Relaxed structures: Pnma CaZrO3(010) on Cmc21 SrBi2Ta2O9(100)

1 cell of CaZrO3(010) on 1 of SrBi2Ta2O9(100), with [001] along [001]; the film is strained by −1.0% and −4.0% in the plane and +1.8% along its normal. The learned potential PET-MAD placed the film on the substrate, for up to three pairs of terminations. DFT then relaxed up to 6 Å on each side of the interface, with the rest of the substrate held and the rest of the film rigid, and the same atoms of each slab alone.

The interface (8 Bi, 10 Ca, 66 O, 4 Sr, 8 Ta and 10 Zr atoms), relaxed in r2SCAN+rVV10:
106
Lattice="5.518 0 0 0 5.5331 0 0 0 60.48" pbc="T T F"
O 1.394 0.342 7.94
O 4.155 5.213 7.94
Bi 5.297 0.95 9.049
Bi 2.537 4.596 9.038
O 2.872 0.779 10.35
O 0.115 4.758 10.351
O 4.294 2.709 12.09
O 1.533 2.82 12.096
Ta 2.834 1.353 12.152
Ta 0.074 4.178 12.15
O 1.445 0.042 12.61
O 4.205 5.49 12.611
Sr 0.034 1.392 14.228
O 2.891 1.611 14.228
O 0.132 3.922 14.228
Sr 2.792 4.141 14.228
O 1.41 0.084 15.94
O 4.169 5.449 15.94
Ta 2.833 1.373 16.329
O 4.364 2.648 16.329
O 1.605 2.885 16.329
Ta 0.073 4.16 16.329
O 2.911 1.032 18.178
O 0.152 4.501 18.178
Bi 5.305 1.216 19.172
Bi 2.546 4.317 19.172
O 1.296 0.055 20.449
O 4.055 2.712 20.384
O 1.296 2.821 20.384
O 4.055 5.478 20.449
Bi 2.546 1.55 21.66
Bi 5.305 3.983 21.66
O 0.152 1.734 22.655
O 2.911 3.799 22.655
O 1.605 0.118 24.504
Ta 0.073 1.393 24.503
Ta 2.833 4.14 24.503
O 4.364 5.415 24.504
O 4.169 2.682 24.892
O 1.41 2.851 24.892
O 0.132 1.156 26.605
Sr 2.792 1.375 26.605
Sr 0.034 4.158 26.605
O 2.891 4.378 26.605
O 4.185 2.71 28.27
O 1.426 2.823 28.277
O 1.559 0.07 28.728
Ta 0.093 1.403 28.694
Ta 2.853 4.129 28.697
O 4.319 5.462 28.722
O 0.043 1.85 30.525
O 2.827 3.683 30.528
Bi 3.089 1.621 31.652
Bi 0.323 3.899 31.653
O 1.571 2.596 32.692
O 4.336 2.921 32.708
O 3.311 0.8 33.806
O 0.484 4.73 33.815
Ca 0.075 1.409 34.01
Ca 2.87 4.091 34.023
O 1.352 2.415 35.556
Zr 3.006 1.327 35.883
O 4.163 3.059 35.913
Zr 0.35 4.229 35.896
O 2.205 5.022 35.954
O 4.838 0.38 36.325
Ca 3.104 4.369 37.933
O 2.566 1.267 37.956
Ca 0.281 1.639 37.962
O 0.775 3.924 37.961
O 4.759 0.313 39.531
O 4.125 3.082 39.534
Zr 3.064 1.386 39.996
Zr 0.305 4.153 39.996
O 1.369 2.46 40.461
O 1.998 5.228 40.464
Ca 0.371 1.127 42.032
O 3.634 1.61 42.032
Ca 2.997 3.893 42.031
O 5.253 4.377 42.033
O 1.372 2.461 43.601
O 2.002 5.226 43.604
Zr 3.066 1.385 44.068
Zr 0.305 4.152 44.068
O 4.762 0.313 44.535
O 4.13 3.078 44.538
O 2.494 1.162 46.105
Ca 0.242 1.645 46.104
O 0.877 3.929 46.105
Ca 3.13 4.413 46.104
O 4.759 0.313 47.675
O 4.125 3.082 47.678
Zr 3.063 1.39 48.131
Zr 0.306 4.157 48.129
O 1.375 2.466 48.627
O 1.993 5.233 48.627
O 3.678 1.593 50.167
O 5.21 4.36 50.167
Ca 0.444 1.135 50.269
Ca 2.925 3.901 50.268
O 1.468 2.592 51.732
O 1.904 5.358 51.732
Zr 3.193 1.365 52.106
Zr 0.178 4.131 52.105
O 4.846 0.386 52.572
O 4.043 3.153 52.573

The strained slab of Pnma CaZrO3(010) alone (10 Ca, 30 O and 10 Zr atoms), relaxed in r2SCAN+rVV10:
50
Lattice="5.518 0 0 0 5.5331 0 0 0 32" pbc="T T F"
O 3.504 1.627 6.67
O 5.374 4.394 6.67
Ca 0.137 1.111 6.807
Ca 3.224 3.877 6.808
O 1.262 2.362 8.299
O 2.097 5.129 8.299
Zr 3.025 1.38 8.671
Zr 0.335 4.146 8.671
O 4.806 0.371 9.057
O 4.071 3.138 9.056
O 2.499 1.174 10.727
Ca 0.247 1.647 10.715
O 0.86 3.94 10.727
Ca 3.114 4.415 10.714
O 4.754 0.311 12.287
O 4.12 3.08 12.29
Zr 3.06 1.385 12.753
Zr 0.301 4.152 12.752
O 1.364 2.458 13.218
O 1.994 5.226 13.22
Ca 0.367 1.125 14.789
O 3.63 1.608 14.789
Ca 2.993 3.891 14.788
O 5.249 4.375 14.79
O 1.368 2.459 16.358
O 1.998 5.224 16.36
Zr 3.061 1.383 16.825
Zr 0.301 4.15 16.824
O 4.757 0.311 17.291
O 4.125 3.076 17.295
O 2.49 1.16 18.861
Ca 0.237 1.643 18.861
O 0.873 3.927 18.862
Ca 3.126 4.411 18.861
O 4.754 0.311 20.431
O 4.12 3.08 20.434
Zr 3.059 1.388 20.887
Zr 0.302 4.155 20.886
O 1.37 2.464 21.383
O 1.988 5.231 21.384
O 3.673 1.591 22.924
O 5.206 4.359 22.924
Ca 0.44 1.133 23.026
Ca 2.921 3.899 23.025
O 1.464 2.59 24.488
O 1.9 5.356 24.488
Zr 3.188 1.363 24.863
Zr 0.174 4.13 24.861
O 4.842 0.385 25.329
O 4.039 3.151 25.33

The interface (8 Bi, 10 Ca, 66 O, 4 Sr, 8 Ta and 10 Zr atoms), relaxed in r2SCAN+rVV10:
106
Lattice="5.518 0 0 0 5.5331 0 0 0 60.48" pbc="T T F"
O 1.394 0.342 7.732
O 4.155 5.213 7.732
Bi 5.297 0.95 8.841
Bi 2.537 4.596 8.829
O 2.872 0.779 10.142
O 0.115 4.758 10.142
Ta 2.834 1.353 11.943
O 4.294 2.709 11.881
O 1.533 2.82 11.887
Ta 0.074 4.178 11.942
O 1.445 0.042 12.402
O 4.205 5.49 12.403
Sr 0.034 1.392 14.019
O 2.891 1.611 14.019
O 0.132 3.922 14.019
Sr 2.792 4.141 14.019
O 1.41 0.084 15.732
O 4.169 5.449 15.732
Ta 2.833 1.373 16.121
O 4.364 2.648 16.12
O 1.605 2.885 16.12
Ta 0.073 4.16 16.121
O 2.911 1.032 17.969
O 0.152 4.501 17.969
Bi 5.305 1.216 18.964
Bi 2.546 4.317 18.964
O 1.296 0.055 20.24
O 4.055 2.712 20.175
O 1.296 2.821 20.175
O 4.055 5.478 20.24
Bi 2.546 1.55 21.452
Bi 5.305 3.983 21.452
O 0.152 1.734 22.446
O 2.911 3.799 22.446
O 1.605 0.118 24.295
Ta 0.073 1.393 24.295
Ta 2.833 4.14 24.295
O 4.364 5.415 24.295
O 4.169 2.682 24.684
O 1.41 2.851 24.684
O 0.132 1.156 26.397
Sr 2.792 1.375 26.397
Sr 0.034 4.158 26.397
O 2.891 4.378 26.397
O 4.198 2.734 28.009
O 1.434 2.817 27.979
Ta 0.118 1.432 28.486
Ta 2.855 4.116 28.47
O 1.546 0.06 28.561
O 4.277 5.512 28.571
O 2.754 3.417 30.229
O 0.036 2.031 30.267
Bi 3.428 1.614 31.208
Bi 0.696 3.567 32.169
O 1.656 1.67 32.459
O 4.137 3.122 32.481
O 5.096 0.058 33.862
O 0.462 3.074 34.301
Zr 1.196 1.091 34.481
Zr 4.044 3.849 34.562
O 2.455 5.096 34.914
O 2.913 2.296 35.09
Ca 3.893 0.861 36.518
O 0.636 1.316 36.485
Ca 1.358 3.624 36.451
O 4.612 4.128 36.523
O 2.321 4.986 38.048
O 2.931 2.208 38.096
Zr 1.233 1.132 38.538
Zr 4.003 3.901 38.553
O 5.069 0.055 39.032
O 0.173 2.821 39.016
O 1.805 0.921 40.572
Ca 4.059 1.405 40.571
O 3.423 3.687 40.571
Ca 1.17 4.17 40.571
O 5.053 0.073 42.144
O 0.169 2.838 42.141
Zr 1.233 1.145 42.606
Zr 3.992 3.912 42.606
O 2.927 2.22 43.074
O 2.297 4.985 43.071
Ca 3.925 0.885 44.642
O 0.663 1.369 44.643
Ca 1.299 3.652 44.642
O 4.563 4.135 44.643
O 2.931 2.218 46.214
O 2.301 4.986 46.211
Zr 1.234 1.144 46.678
Zr 3.994 3.91 46.678
O 5.058 0.07 47.148
O 0.172 2.838 47.145
O 1.794 0.929 48.694
Ca 4.039 1.405 48.713
O 3.433 3.695 48.694
Ca 1.189 4.171 48.713
O 5.001 0.138 50.378
O 0.225 2.904 50.376
Zr 1.269 1.143 50.756
Zr 3.96 3.91 50.757
O 3.033 2.123 51.124
O 2.194 4.889 51.123
Ca 4.165 0.88 52.62
Ca 1.066 3.645 52.622
O 0.796 1.392 52.761
O 4.433 4.157 52.761

The strained slab of Pnma CaZrO3(010) alone (10 Ca, 30 O and 10 Zr atoms), relaxed in r2SCAN+rVV10:
50
Lattice="5.518 0 0 0 5.5331 0 0 0 32" pbc="T T F"
O 5.005 0.134 6.656
O 0.281 2.901 6.658
Zr 1.13 1.117 7.141
Zr 4.155 3.884 7.141
O 2.852 2.352 7.518
O 2.434 5.119 7.518
Ca 3.87 0.887 8.966
Ca 1.415 3.653 8.966
O 0.643 1.337 9.079
O 4.641 4.104 9.079
O 2.945 2.218 10.616
O 2.34 4.984 10.616
Zr 1.261 1.14 11.119
Zr 4.023 3.907 11.119
O 5.112 0.032 11.616
O 0.172 2.799 11.615
O 1.833 0.919 13.137
Ca 4.087 1.403 13.136
O 3.45 3.685 13.137
Ca 1.198 4.168 13.136
O 5.081 0.071 14.71
O 0.197 2.836 14.706
Zr 1.261 1.143 15.171
Zr 4.02 3.909 15.172
O 2.955 2.218 15.639
O 2.325 4.983 15.637
Ca 3.953 0.883 17.207
O 0.691 1.367 17.209
Ca 1.327 3.65 17.208
O 4.59 4.133 17.208
O 2.958 2.216 18.779
O 2.329 4.984 18.777
Zr 1.261 1.142 19.244
Zr 4.022 3.908 19.244
O 5.086 0.068 19.714
O 0.2 2.836 19.711
O 1.822 0.927 21.26
Ca 4.066 1.403 21.278
O 3.461 3.693 21.26
Ca 1.217 4.169 21.279
O 5.029 0.136 22.943
O 0.253 2.902 22.941
Zr 1.296 1.141 23.322
Zr 3.987 3.908 23.323
O 3.06 2.121 23.689
O 2.222 4.887 23.689
Ca 4.193 0.878 25.186
Ca 1.093 3.643 25.187
O 0.823 1.39 25.327
O 4.461 4.155 25.327
